Relaxed structures: amorphous SiO2/HfO2 with an oxide layer of 75% U and 25% Sr

Each slab has the added oxide between SiO2 below and HfO2 above. Learned potentials melted, quenched and relaxed it. DFT then relaxed only its middle, for up to 12 steps.

A slab (Hf24O116Si24Sr2U6), relaxed in r2SCAN:
172
Lattice="10.5 0 0 0 10.5 0 0 0 30" pbc="T T F"
O 9.397 2.346 5.072
O 0.727 4.237 5.106
O 8.346 4.826 5.079
O 1.41 1.772 5.542
Si 9.644 3.925 5.474
O 10.32 10.194 5.563
O 3.377 3.662 5.749
O 6.551 6.678 5.686
Si 10.37 1.303 5.858
Si 1.814 3.294 5.952
O 2.364 9.515 6.067
Si 7.235 5.285 6.196
O 6.019 4.172 6.34
O 4.699 8.564 6.291
Si 0.819 9.331 6.518
O 4.219 6.012 6.61
Si 4.443 4.417 6.733
Si 5.361 7.169 6.678
O 0.429 7.787 6.846
O 9.6 4.135 7.061
Si 3.451 9.07 7.195
O 9.992 1.498 7.439
O 1.483 3.366 7.55
O 7.773 5.666 7.705
O 2.749 7.837 8.033
O 0.869 9.965 8.018
Si 0.24 4.218 8.179
Si 1.226 7.245 8.194
O 5.928 7.349 8.205
O 4.053 10.207 8.198
O 4.112 3.984 8.258
O 0.948 5.666 8.291
Si 10.428 0.563 8.693
Si 7.225 6.648 8.86
O 6.586 10.223 9.021
O 8.117 7.934 9.23
O 9.089 10.361 9.197
Si 5.057 0.128 9.388
O 4.826 1.73 9.59
O 0.572 7.776 9.598
Si 4.105 3.19 9.67
O 10.479 3.736 9.697
Si 7.855 9.469 9.688
O 0.708 1.312 9.883
O 6.957 5.708 10.131
O 2.593 3.082 10.224
Si 1.038 2.772 10.51
O 4.906 4.12 10.709
O 4.831 9.789 10.748
O 2.394 9.043 10.855
Si 0.903 8.512 10.99
Si 6.273 4.777 11.255
O 7.856 9.414 11.328
O 10.439 9.739 11.391
O 8.605 1.263 11.689
O 7.246 3.539 11.656
Si 3.707 9.265 11.763
O 0.811 2.94 12.112
Si 9.056 10.244 12.056
O 0.809 7.506 12.259
O 5.955 5.718 12.518
Si 7.867 2.392 12.587
O 4.081 7.935 12.572
O 3.422 0.011 12.756
O 10.266 5.239 12.807
O 8.717 7.336 13.092
O 2.995 5.057 13.246
Si 10.269 6.77 13.23
Si 0.007 3.734 13.292
O 9.083 3.003 13.449
O 6.819 1.761 13.693
O 9.331 10.214 13.678
U 4.356 6.19 13.81
Si 2.985 0.198 14.286
O 1.554 0.969 14.362
O 6.912 9.458 14.467
O 0.55 3.713 14.828
O 5.106 4.403 14.794
O 0.08 7.106 14.793
U 7.857 7.587 14.925
O 4.106 1.141 14.981
O 5.681 7.204 15.017
O 2.885 9.241 14.985
O 7.887 5.598 15.122
U 6.28 0.652 15.398
U 10.172 0.738 15.386
Sr 2.915 3.407 15.446
O 3.053 6.553 15.57
O 8.93 2.231 15.793
Hf 1.677 7.959 15.823
Hf 6.568 4.301 16.123
O 0.369 9.57 16.18
O 6.22 2.333 16.498
O 5.543 10.029 16.664
O 8.398 10.421 16.699
O 0.671 1.757 16.822
Hf 10.167 3.548 16.833
O 7.804 7.849 16.786
Sr 4.673 7.714 17.188
O 1.456 4.336 17.399
O 5.269 5.072 17.369
O 8.297 4.29 17.465
O 2.213 8.351 17.728
U 8.37 9.658 18.575
O 9.927 8.353 18.728
O 7.107 0.61 18.892
O 2.812 0.427 18.951
O 10.139 0.381 19.007
O 10.123 3.181 18.963
O 6.55 8.453 18.952
Hf 1.333 9.669 18.986
O 3.171 5.899 19.119
Hf 4.898 4.636 19.266
O 10.163 5.657 19.27
O 6.748 5.888 19.28
Hf 1.465 4.414 19.388
O 3.45 3.276 19.474
Hf 8.383 4.427 19.498
O 6.387 3.331 19.641
Hf 3.03 1.557 20.534
O 1.429 8.245 20.463
Hf 6.805 1.631 20.641
Hf 10.158 1.745 20.585
Hf 10.13 7.114 20.579
U 6.562 7.391 20.628
Hf 3.064 7.056 20.721
O 4.677 8.259 20.658
O 8.397 8.344 20.692
O 1.362 2.892 20.754
O 8.495 2.953 20.882
O 1.33 0.38 21.087
O 8.435 0.439 21.109
O 4.929 0.878 21.071
O 1.418 5.746 21.133
O 4.879 5.707 21.104
O 8.411 5.819 21.136
O 3.149 1.641 22.762
O 6.649 1.643 22.762
O 10.143 1.645 22.764
O 3.148 6.893 22.774
O 6.65 6.895 22.775
O 10.141 6.896 22.776
O 3.151 4.368 22.965
O 6.652 4.368 22.967
O 10.151 4.37 22.969
O 3.15 9.614 22.959
O 6.651 9.615 22.962
O 10.15 9.617 22.962
Hf 1.4 0.23 23.245
Hf 4.902 0.229 23.245
Hf 8.4 0.233 23.247
Hf 1.401 5.482 23.259
Hf 4.903 5.481 23.258
Hf 8.4 5.486 23.262
Hf 3.151 2.892 24.348
Hf 6.652 2.892 24.35
Hf 10.151 2.894 24.351
Hf 3.151 8.148 24.354
Hf 6.651 8.147 24.356
Hf 10.149 8.149 24.358
O 1.4 1.6 24.716
O 4.9 1.599 24.717
O 8.399 1.6 24.722
O 1.398 6.853 24.729
O 4.899 6.852 24.73
O 8.398 6.853 24.737
O 1.404 4.04 24.782
O 4.901 4.039 24.78
O 8.402 4.041 24.783
O 1.402 9.295 24.776
O 4.899 9.295 24.777
O 8.401 9.296 24.779

A slab (Hf24O116Si24Sr2U6), relaxed in r2SCAN:
172
Lattice="10.5 0 0 0 10.5 0 0 0 30" pbc="T T F"
O 9.19 0.723 5.125
O 6.332 1.3 5.104
O 3.861 0.31 5.267
O 1.359 10.039 5.351
O 3.289 8.157 5.531
O 3.444 5.372 5.684
Si 7.74 1.018 5.878
Si 2.856 9.693 5.913
Si 10.483 0.13 5.996
Si 4.929 1.329 5.958
O 4.402 2.863 6.038
Si 3.821 6.833 6.31
O 5.456 6.79 6.327
Si 3.469 4.04 6.633
O 7.414 4.981 6.597
O 1.947 3.514 6.683
O 8.003 7.577 6.693
O 7.447 10.14 6.66
O 9.841 3.925 6.831
O 0.426 1.409 6.866
O 7.867 2.301 6.865
O 9.927 9.384 6.869
Si 6.879 6.454 7.022
Si 0.567 2.962 7.257
Si 8.284 3.799 7.293
Si 8.409 9.022 7.298
O 5.157 0.792 7.491
O 3.045 9.826 7.544
O 3.082 6.84 7.788
O 3.98 4.497 8.138
O 5.314 8.679 8.311
Si 4.472 10.071 8.317
O 6.716 6.516 8.641
O 0.556 2.949 8.875
O 8.104 3.951 8.884
O 8.279 9.181 8.89
Si 3.465 5.821 8.985
Si 5.753 7.539 9.416
O 2.839 2.177 9.874
O 4.509 6.652 9.929
O 4.218 10.454 9.858
O 2.248 5.513 9.994
O 7.022 0.437 10.275
Si 1.269 2.442 10.25
Si 7.662 9.474 10.309
Si 7.859 4.294 10.441
O 6.543 8.296 10.638
Si 3.862 1.272 10.741
O 9.269 5.112 10.747
O 0.673 1.134 11.006
O 6.681 5.148 11.049
O 5.214 2.116 11.05
O 7.816 2.807 11.176
Si 6.734 1.64 11.319
O 1.317 3.601 11.428
O 8.851 9.421 11.391
Si 1.891 5.1 11.521
O 3.171 0.824 12.137
Si 9.602 5.732 12.177
O 0.696 6.03 12.191
O 1.773 8.858 12.177
O 3.056 5.479 12.596
O 8.877 7.126 12.616
O 4.286 7.897 12.701
U 1.296 0.089 12.826
O 6.835 0.984 12.804
Si 8.91 8.734 12.85
Sr 6.302 6.423 12.898
O 8.922 4.71 13.239
O 7.418 8.952 13.525
U 2.831 7.404 13.654
O 10.103 9.4 13.654
O 0.789 1.513 13.919
Si 6.844 10.416 13.987
O 2.801 9.513 14.538
O 5.402 10.138 14.613
O 1.477 6.937 14.99
O 7.929 0.452 15.058
O 7.07 3.237 15.088
U 8.747 3.832 15.136
O 4.281 6.786 15.188
Si 3.949 10.487 15.226
O 3.524 1.483 15.274
O 0.003 4.307 15.259
O 7.404 5.932 15.326
Sr 1.707 2.658 15.959
O 9.399 7.511 16.292
Si 8.167 0.905 16.572
O 9.208 2.125 16.591
O 6.302 8.234 16.831
O 4.08 9.871 16.822
Hf 0.772 7.008 16.934
Hf 4.349 6.671 17.103
U 7.77 6.718 17.054
O 6.636 1.021 17.242
O 8.808 4.933 17.305
O 3.428 4.995 17.424
O 0.684 9.231 17.362
O 8.591 10.151 17.528
O 2.602 7.637 17.616
O 2.07 0.944 17.825
O 0.912 5.128 17.786
O 6.067 5.656 17.903
U 2.562 9.732 18.323
U 6.17 9.828 18.328
O 10.357 7.24 18.826
O 7.85 8.137 18.95
O 4.721 8.204 18.913
Hf 9.768 9.254 18.909
O 0.909 2.946 19.056
O 7.982 3.021 19.139
Hf 2.461 4.446 19.108
Hf 9.84 4.369 19.05
O 4.703 0.421 19.236
O 4.439 3.435 19.306
Hf 6.356 4.288 19.472
O 8.228 5.432 19.847
O 1.157 9.178 19.764
O 7.175 0.127 19.907
O 2.966 6.121 20.006
O 9.816 0.561 20.12
O 0.61 5.262 20.358
O 2.603 0.694 20.5
Hf 4.227 1.916 20.631
Hf 1.038 7.186 20.636
Hf 0.929 1.74 20.663
Hf 8.123 1.748 20.651
O 5.914 5.794 20.716
Hf 7.78 7.133 20.747
Hf 4.467 7.27 20.73
O 6.232 2.798 21.095
O 2.631 3.157 21.131
O 9.608 8.098 21.135
O 9.712 2.989 21.173
O 6.198 8.337 21.222
O 2.775 8.236 21.282
O 0.942 1.839 22.82
O 4.438 1.84 22.821
O 7.941 1.839 22.821
O 0.942 7.09 22.824
O 4.439 7.089 22.825
O 7.938 7.091 22.825
O 0.939 4.361 23.012
O 4.44 4.361 23.017
O 7.94 4.361 23.015
O 0.939 9.611 23.015
O 4.443 9.613 23.014
O 7.939 9.611 23.018
Hf 2.689 3.243 23.305
Hf 6.189 3.244 23.305
Hf 9.69 3.243 23.305
Hf 2.691 8.494 23.308
Hf 6.188 8.492 23.311
Hf 9.69 8.493 23.309
Hf 0.94 0.578 24.401
Hf 4.441 0.578 24.402
Hf 7.94 0.577 24.404
Hf 0.94 5.827 24.403
Hf 4.439 5.827 24.406
Hf 7.94 5.827 24.404
O 2.688 1.867 24.778
O 6.191 1.861 24.772
O 9.69 1.863 24.774
O 2.687 4.676 24.832
O 6.191 4.672 24.834
O 9.69 4.674 24.832
O 2.689 7.118 24.78
O 6.187 7.112 24.78
O 9.69 7.114 24.778
O 2.691 9.927 24.831
O 6.189 9.921 24.839
O 9.691 9.924 24.835

A slab (Hf24O116Si24Sr2U6), relaxed in r2SCAN:
172
Lattice="10.5 0 0 0 10.5 0 0 0 30" pbc="T T F"
O 3.067 4.83 5.115
O 5.625 4.54 5.235
O 4.667 7.1 5.184
O 2.52 8.545 5.311
O 5.421 1.825 5.496
O 1.335 2.779 5.525
Si 4.436 5.567 5.63
O 0.04 7.7 5.645
O 4.965 9.688 5.628
O 0.708 10.421 5.568
O 9.241 5.176 5.756
Si 4.02 8.399 5.92
O 3.071 0.876 6.017
O 7.597 3.036 5.995
Si 1.106 8.886 6.028
Si 1.522 1.25 6.131
Si 5.995 3.208 6.1
Si 2.011 4.146 6.157
Si 4.64 0.647 6.262
Si 10.241 6.297 6.423
O 1.077 5.396 6.611
Si 8.636 4.002 6.725
O 4.352 5.691 7.25
O 9.753 3.099 7.466
O 2.792 3.655 7.511
O 3.855 8.33 7.55
O 5.402 3.393 7.625
O 1.115 1.322 7.676
O 1.316 8.785 7.655
O 5.012 0.699 7.846
O 9.558 6.74 7.843
O 7.817 4.798 7.881
Si 4.153 4.334 8.109
Si 10.461 2.067 8.484
Si 2.661 8.774 8.572
Si 8.626 5.834 8.811
O 9.407 1.099 9.222
O 6.23 9.267 9.239
Si 5.038 10.388 9.232
O 7.674 6.975 9.488
O 3.464 9.891 9.46
O 0.658 3.042 9.595
O 4.047 4.548 9.651
O 2.248 7.62 9.664
O 9.293 4.955 10.003
Si 7.39 8.456 10.112
O 8.848 9.26 10.163
O 5.314 0.962 10.405
Si 9.136 0.299 10.626
Si 0.137 4.218 10.558
O 1.246 5.349 10.779
Si 2.048 6.76 11.039
Si 4.403 4.94 11.172
O 5.976 5.273 11.273
O 7.767 0.687 11.373
O 3.582 6.317 11.499
O 10.332 0.796 11.643
O 6.78 8.392 11.596
Si 6.27 1.192 11.684
O 10.074 3.477 11.92
O 6.533 2.759 11.99
O 3.891 3.66 12.014
O 1.47 7.585 12.26
U 7.469 4.52 12.557
O 8.371 6.22 12.621
Si 0.156 2.065 12.657
O 1.755 2.305 12.811
O 5.577 0.38 12.921
Sr 3.623 8.635 13.026
Si 3.018 3.246 13.324
O 9.158 8.707 13.48
U 7.408 8.217 13.674
O 6.287 4.876 13.901
O 2.583 4.637 13.989
O 5.665 7.743 13.986
O 9.901 1.92 14.065
Sr 0.105 6.71 14.202
O 3.921 2.34 14.346
O 9.023 4.383 14.482
O 6.941 2.245 14.719
U 5.415 0.962 15.019
O 2.882 7.437 14.955
O 6.988 9.995 15.158
O 7.966 7.005 15.318
O 4.012 10.019 15.376
U 8.797 2.944 15.682
Hf 3.055 5.627 15.709
O 1.276 4.798 16.198
O 4.932 5.536 16.318
O 7.289 4.345 16.555
O 1.062 8.913 16.602
O 8.822 1.374 16.818
Hf 2.997 8.633 16.751
U 6.757 6.191 16.912
O 5.87 0.954 17.019
O 10.182 6.599 17.019
O 6.215 8.143 17.223
Hf 7.363 9.808 17.174
O 2.603 6.772 17.347
O 9.71 3.904 17.421
O 9.076 8.924 17.395
Si 0.328 5.118 17.457
Si 10.472 8.146 17.561
O 1.142 2.348 18.116
O 7.573 6.136 18.741
O 3.502 8.705 18.708
Hf 9.86 1.838 18.794
O 0.963 5.306 18.94
O 7.455 0.101 18.995
O 7.529 2.651 18.955
O 4.096 3.083 18.983
O 0.582 8.051 19.05
O 4.114 0.599 19.224
U 5.837 1.883 19.324
O 4.115 5.853 19.347
O 0.572 0.299 19.363
Hf 2.401 1.785 19.546
Hf 2.481 6.915 19.466
O 10.035 2.936 20.327
O 6.306 8.238 20.567
Hf 4.148 4.448 20.719
Hf 7.53 6.603 20.706
O 9.001 8.29 20.698
Hf 3.951 9.608 20.688
O 2.295 3.266 20.81
Hf 0.345 9.363 20.761
Hf 7.593 9.752 20.849
O 5.668 3.02 20.903
Hf 0.511 4.522 20.854
O 2.312 8.393 20.938
O 5.779 0.33 21.168
O 2.472 0.434 21.188
O 2.28 5.73 21.216
O 9.365 5.683 21.237
O 9.343 0.284 21.265
O 5.876 5.659 21.297
O 0.579 4.436 22.902
O 4.076 4.434 22.904
O 7.576 4.435 22.902
O 0.578 9.686 22.901
O 4.076 9.684 22.902
O 7.578 9.685 22.899
O 0.579 1.713 23.095
O 4.079 1.712 23.096
O 7.578 1.712 23.095
O 0.579 6.962 23.096
O 4.078 6.96 23.099
O 7.579 6.961 23.095
Hf 2.328 0.599 23.386
Hf 5.827 0.599 23.385
Hf 9.328 0.599 23.384
Hf 2.327 5.848 23.388
Hf 5.828 5.848 23.387
Hf 9.329 5.848 23.386
Hf 0.579 3.184 24.485
Hf 4.079 3.183 24.486
Hf 7.578 3.183 24.486
Hf 0.579 8.435 24.486
Hf 4.079 8.434 24.486
Hf 7.579 8.434 24.483
O 2.329 2.037 24.91
O 5.828 2.038 24.91
O 9.328 2.037 24.909
O 2.325 4.479 24.862
O 5.828 4.48 24.861
O 9.328 4.477 24.859
O 2.328 7.287 24.911
O 5.83 7.289 24.909
O 9.328 7.287 24.91
O 2.326 9.729 24.859
O 5.829 9.729 24.858
O 9.326 9.728 24.856

A slab (Hf24O116Si24Sr2U6), relaxed in r2SCAN:
172
Lattice="10.5 0 0 0 10.5 0 0 0 30" pbc="T T F"
O 4.816 9.271 5.111
O 5.303 1.534 5.237
O 2.946 6.941 5.334
O 7.318 10.379 5.322
O 1.127 8.597 5.425
O 5.71 4.229 5.538
Si 5.718 0.02 5.684
O 1.994 0.681 5.754
O 5.503 6.865 5.819
Si 4.252 7.87 5.827
O 0.053 6.23 5.901
O 7.854 5.862 6.037
Si 1.434 7.113 6.02
O 9.991 10.393 6.028
Si 5.011 2.874 6.119
O 3.381 3.003 6.085
O 0.699 2.908 6.194
Si 8.499 0.38 6.334
O 8.59 2.023 6.312
Si 6.28 5.552 6.325
Si 1.025 9.971 6.253
Si 2.096 2.129 6.51
Si 9.253 5.872 6.869
Si 9.8 2.844 7.041
O 5.594 0.103 7.308
O 3.852 8.416 7.293
O 9.397 4.352 7.408
O 1.685 7.072 7.639
O 5.571 2.79 7.664
O 1.512 9.627 7.783
O 8.112 10.235 7.777
O 6.005 5.307 7.926
O 2.183 1.842 8.115
O 9.069 6.907 8.132
Si 2.499 8.381 8.175
O 10.091 1.973 8.378
Si 6.66 10.375 8.489
Si 5.738 3.947 8.802
O 6.326 8.928 9.126
Si 0.971 1.947 9.207
O 4.335 3.949 9.624
O 6.739 0.947 9.677
Si 9.373 7.177 9.738
O 2.996 8.175 9.703
O 6.939 3.793 9.841
O 0.952 3.387 9.977
O 0.939 0.591 10.1
O 10.23 8.568 10.097
O 10.091 5.82 10.277
O 7.953 7.415 10.55
Si 6.641 8.379 10.596
Si 10.328 4.282 10.808
Si 10.443 10.036 10.837
O 9.022 0.305 11.023
O 9.004 3.404 10.96
Si 3.718 7.444 10.971
Si 7.437 0.626 11.11
O 3.432 5.864 11.082
O 5.369 7.514 11.081
Si 4.136 4.388 11.176
Si 7.31 3.638 11.451
O 6.81 9.677 11.6
O 5.586 4.302 11.893
O 7.155 1.973 11.974
O 3.084 3.45 11.998
O 0.555 4.42 12.268
O 3.178 8.204 12.274
O 0.597 9.887 12.333
O 7.811 4.397 12.81
O 1.076 1.937 12.878
Si 1.717 3.462 12.86
Si 1.113 0.419 13.477
Sr 6.385 5.937 13.728
Sr 8.819 2.539 13.872
O 2.534 0.036 14.172
O 3.923 5.924 14.191
O 1.317 7.704 14.289
O 1.899 3.905 14.386
U 3.062 8.046 14.354
O 7.69 0.176 14.569
O 4.926 8.482 14.575
O 0.011 0.471 14.699
O 7.43 7.816 15.292
Hf 3.142 4.829 15.635
O 7.796 4.33 15.697
U 6.748 9.501 15.702
O 3.714 2.707 15.913
O 5.489 0.61 16.049
U 3.42 0.888 16.228
O 2.904 6.827 16.321
O 9.17 2.255 16.547
O 3.242 9.57 16.492
Hf 10.175 0.539 16.625
O 4.706 5.029 17.037
O 1.54 1.144 17.134
O 1.593 4.472 17.099
O 8.571 9.924 17.188
U 8.561 4.022 17.402
O 5.645 8.73 17.52
Hf 4.399 7.078 17.575
O 0.824 9.16 17.562
O 8.305 5.685 18.036
O 6.766 3.39 18.791
O 3.32 3.212 18.902
O 10.155 3.414 18.935
O 0.302 6.027 18.883
O 5.878 6.313 18.858
O 3.515 0.47 18.966
O 10.202 0.707 18.962
U 1.539 4.445 19.032
O 3.289 5.846 19.033
O 3.463 8.382 18.969
O 6.7 0.601 19.083
Hf 5.064 4.412 19.058
U 1.49 9.737 19.18
Hf 8.455 9.962 19.206
Hf 5.201 9.644 19.468
O 7.133 8.631 19.808
O 9.93 8.685 19.751
Hf 3.383 1.852 20.521
Hf 6.807 2.021 20.557
Hf 10.093 2.057 20.594
Hf 6.669 6.889 20.607
Hf 10.368 6.944 20.593
O 1.518 2.901 20.67
O 5.041 3.011 20.699
Hf 3.337 7.071 20.661
O 1.631 8.202 20.714
O 1.646 0.338 20.886
O 8.466 3.058 20.908
O 4.997 8.22 20.941
O 8.565 0.513 21.013
O 8.537 6.129 21.008
O 5.007 0.473 21.073
O 5.008 5.609 21.067
O 1.562 5.654 21.063
O 3.288 1.619 22.706
O 6.784 1.616 22.708
O 10.289 1.615 22.712
O 3.29 6.869 22.714
O 6.786 6.866 22.717
O 10.285 6.865 22.717
O 3.283 4.343 22.909
O 6.784 4.341 22.908
O 10.289 4.338 22.908
O 3.284 9.594 22.912
O 6.787 9.588 22.907
O 10.285 9.59 22.903
Hf 1.535 0.206 23.193
Hf 5.037 0.203 23.194
Hf 8.535 0.204 23.194
Hf 1.536 5.454 23.201
Hf 5.035 5.456 23.202
Hf 8.538 5.455 23.199
Hf 3.285 2.866 24.294
Hf 6.784 2.868 24.292
Hf 10.286 2.869 24.295
Hf 3.285 8.119 24.298
Hf 6.787 8.117 24.299
Hf 10.286 8.121 24.296
O 1.543 1.573 24.667
O 5.037 1.573 24.666
O 8.529 1.576 24.664
O 1.534 4.013 24.727
O 5.032 4.013 24.722
O 8.537 4.015 24.719
O 1.542 6.826 24.67
O 5.036 6.823 24.676
O 8.538 6.825 24.672
O 1.531 9.266 24.721
O 5.037 9.263 24.72
O 8.537 9.267 24.72

A slab (Hf24O116Si24Sr2U6), relaxed in r2SCAN:
172
Lattice="10.5 0 0 0 10.5 0 0 0 30" pbc="T T F"
O 3.835 1.949 5.179
O 5.42 7.312 5.177
O 7.179 9.641 5.339
O 4.566 9.791 5.261
O 4.214 4.76 5.426
O 2.009 0.063 5.612
O 2.869 7.014 5.716
O 0.617 8.298 5.669
Si 5.799 8.831 5.744
O 9.753 10.49 5.67
Si 3.579 0.453 5.822
O 0.619 5.64 5.805
Si 4.319 6.324 5.921
O 7.817 1.751 6.028
Si 3.627 3.347 6.024
Si 8.202 0.136 6.151
O 2.006 3.444 6.202
Si 0.658 9.84 6.167
O 9.778 3.491 6.312
Si 1.352 7.005 6.265
Si 0.667 4.243 6.635
Si 8.435 2.931 7.013
O 5.976 8.555 7.337
O 3.978 0.544 7.4
O 4.425 3.103 7.42
O 7.401 4.099 7.535
O 4.625 6.351 7.524
O 8.092 10.269 7.745
O 0.725 9.852 7.776
O 1.272 7.04 7.898
O 0.771 4.534 8.233
Si 4.677 1.736 8.258
Si 5.634 7.336 8.35
O 8.822 2.155 8.379
O 6.238 1.427 8.582
Si 7.788 0.97 8.794
O 6.863 6.361 8.799
Si 7.199 4.796 9.035
Si 1.271 5.85 9.017
Si 1.123 10.051 9.294
O 1.225 1.135 9.649
O 3.82 1.813 9.604
O 4.858 7.947 9.628
O 2.492 9.259 9.648
O 8.558 4.855 9.907
O 2.648 5.58 9.855
O 6.125 4.058 10.018
O 10.347 9.416 10.046
O 0.251 6.127 10.203
O 8.104 0.717 10.357
Si 3.8 8.799 10.498
Si 9.317 5.877 10.898
O 8.783 7.425 10.977
O 4.552 10.136 11.015
Si 4.07 1.168 11.071
Si 1.309 1.915 11.081
O 1.606 3.518 11.112
Si 2.622 4.79 11.296
Si 9.857 8.581 11.326
Si 5.574 3.654 11.515
O 5.29 2.057 11.591
Si 8.942 0.776 11.746
O 10.355 1.59 11.734
O 4.125 4.381 11.705
O 2.628 1.281 11.84
O 3.312 7.951 11.78
O 0.691 8.051 12.019
O 9.122 9.716 12.239
O 9.414 5.302 12.403
O 2.074 5.775 12.522
Si 2.034 7.445 12.626
O 6.586 3.862 12.762
O 8.073 1.304 12.98
O 7.009 6.513 13.256
O 5.441 1.558 14.064
O 9.309 7.72 14.099
U 8.43 5.875 14.228
O 1.999 7.778 14.198
U 7.017 2.472 14.414
O 0.218 10.322 14.417
O 8.504 3.635 14.854
O 3.923 5.875 14.938
U 8.962 9.668 14.881
O 2.871 0.53 15
O 4.391 8.871 15.091
O 2.279 3.421 15.205
U 2.132 5.74 15.333
O 0.296 5.424 15.403
O 8.27 1.119 15.686
U 3.757 2.116 15.706
O 5.428 3.522 15.693
O 7.309 9.045 15.705
O 7.277 5.912 15.863
Hf 1.575 9.463 15.883
O 10.118 8.916 16.336
O 5.179 0.896 16.471
Sr 10.223 2.454 16.553
Hf 5.347 5.377 16.691
O 1.956 7.452 16.694
U 5.189 9.3 16.661
O 1.135 0.567 16.962
O 5.252 7.34 17.238
O 3.38 4.999 17.309
O 3.161 9.545 17.52
O 3.23 2.259 17.735
O 6.346 5.004 18.276
Sr 7.49 7.346 18.44
O 6.124 9.657 18.503
O 8.906 2.252 18.717
Hf 2.158 7.64 18.719
Hf 2.208 0.608 18.766
O 1.04 2.463 18.788
O 6.407 2.168 18.887
Hf 2.458 3.956 18.883
O 1.399 5.756 18.942
O 1.1 9.299 18.927
O 8.96 5.587 19.016
O 8.789 9.316 19.078
Hf 7.695 0.55 19.28
Hf 7.634 3.902 19.352
O 3.895 0.546 19.929
O 3.668 7.952 19.888
O 3.824 3.66 20.128
Hf 5.091 2.206 20.407
Hf 10.268 2.311 20.419
Hf 10.395 5.57 20.396
Hf 5.142 9.143 20.425
Hf 10.26 9.438 20.416
O 1.119 0.58 20.684
O 9.062 0.665 20.757
O 9.127 3.904 20.804
O 1.172 3.986 20.803
O 0.599 7.52 20.755
O 6.507 7.82 20.752
O 6.39 0.429 20.858
O 6.458 3.768 20.895
O 5.183 2.267 22.515
O 10.437 2.251 22.516
O 5.186 5.756 22.515
O 10.441 5.754 22.517
O 5.185 9.254 22.508
O 10.434 9.259 22.51
O 2.462 2.26 22.714
O 7.711 2.26 22.709
O 2.465 5.758 22.71
O 7.716 5.754 22.704
O 2.462 9.259 22.703
O 7.708 9.256 22.714
Hf 1.346 0.508 22.997
Hf 6.599 0.508 22.996
Hf 1.349 4.009 23.002
Hf 6.595 4.009 23
Hf 1.349 7.509 22.994
Hf 6.598 7.503 22.996
Hf 3.933 2.26 24.101
Hf 9.183 2.256 24.098
Hf 3.934 5.759 24.1
Hf 9.182 5.754 24.097
Hf 3.932 9.258 24.091
Hf 9.185 9.255 24.096
O 2.785 0.507 24.522
O 5.225 0.51 24.463
O 8.036 0.509 24.523
O 10.476 0.503 24.47
O 2.785 4.012 24.531
O 5.226 4.011 24.474
O 8.034 4.009 24.526
O 10.475 4.004 24.472
O 2.785 7.512 24.521
O 5.226 7.509 24.467
O 8.036 7.501 24.523
O 10.476 7.511 24.464
